Computed properties of Sc2MnRh3 (P-3m1)

The starting structure is a guess, made by putting other elements into another crystal's structure, and relaxing or resizing it with learned potentials.

How was it computed?
We optimised the atoms and lattice with plane-wave r2SCAN in VASP, keeping the symmetry. For comparison we relaxed it with PBEsol (VASP) and the machine-learned potential PET-OMat-S.

Computing times, on virtual CPUs of a shared Intel Xeon server
Method | k-points | One run
r2SCAN (VASP) | 10×10×7 | not given
r2SCAN (GPAW) | 10×10×7 | 4 min on 8 CPUs
PBEsol (VASP) | 10×10×7 | not given
mBEEF (VASP) | 10×10×7 | not given
SCAN (VASP) | 10×10×7 | not given
RPA@PBEsol (VASP) | n/a | not given
PET-OMat-S | n/a | under 1 s on 1 CPU
PBEsol+DMFT (w2dynamics) | 12×12×8 | not given
One run is the wall time to compute the 6-atom cell from scratch, at fixed geometry with those k-points, plus any analysis of its bands, orbitals and charges, which differs between methods. The RPA's time for a cell covers about twenty starts of its program, on the primitive cell and several k-meshes, which count as one run. DMFT's k-points and times are for primitive cells, which can have fewer atoms, and one run covers its bands and all the iterations of its loop.

The formation energy's elemental references include antiferromagnetic fcc Mn. The density of states is a broadened average over interpolated bands, and can be 20% or more from the value at the Fermi level itself. The spins were started parallel, and another order may lie lower.

Where are the atoms?
The crystal is trigonal (P-3m1). Its primitive cell in fractional coordinates:
a, b, c = 4.471, 4.471, 5.45 Å; α, β, γ = 90°, 90°, 120°
Sc 0.3333 0.6667 0.3207
Sc 0.6667 0.3333 0.6793
Mn 0 0 0
Rh 0 0 0.5
Rh 0.3333 0.6667 0.8311
Rh 0.6667 0.3333 0.1689

What is known of its stability?
At 0 K, PET-OMat-S finds no imaginary vibration in a supercell of 48 atoms. The RPA's numerical error is about 5 meV per atom in a crystal with a clear gap and 15 in one without (40 in a magnetic metal), or at times three times that, so it doesn't resolve smaller differences. Its formation energies count from magnetic elements whose own energies can be 0.1 to 0.2 eV per atom off. In RPA@PBEsol (VASP), at the r2SCAN geometry and so with some strain energy, this crystal's formation energy from the elements is −0.852 eV/atom.

What does the calculation predict?
Property | Method and value
Formation energy (eV/atom) | r2SCAN gives −0.917, PBEsol gives −0.713, PET-OMat-S gives −0.750
Spin moment per atom (μB) | r2SCAN gives 0.76, PBEsol gives 0.75
Volume per atom (Å³) | r2SCAN gives 15.72, PBEsol gives 15.22, PET-OMat-S gives 15.91
Bulk modulus (GPa) | PET-OMat-S gives 135
Density of states at E_F (states/eV per atom) | r2SCAN gives 0.27, PBEsol gives 0.29

It has no band gap in r2SCAN. Dynamical mean-field theory (PBEsol+DMFT in w2dynamics; U = 6 eV and J = 0.76 eV on Mn d; U = 4.5 eV and J = 0.67 eV on Rh d) describes the paramagnet at 600 K. Such results depend on U and J. The paramagnet is a bad metal, in which d electrons of Mn scatter too strongly to form quasiparticles, so it has no mass enhancement. It has unscreened d moments of up to 4.0 μB.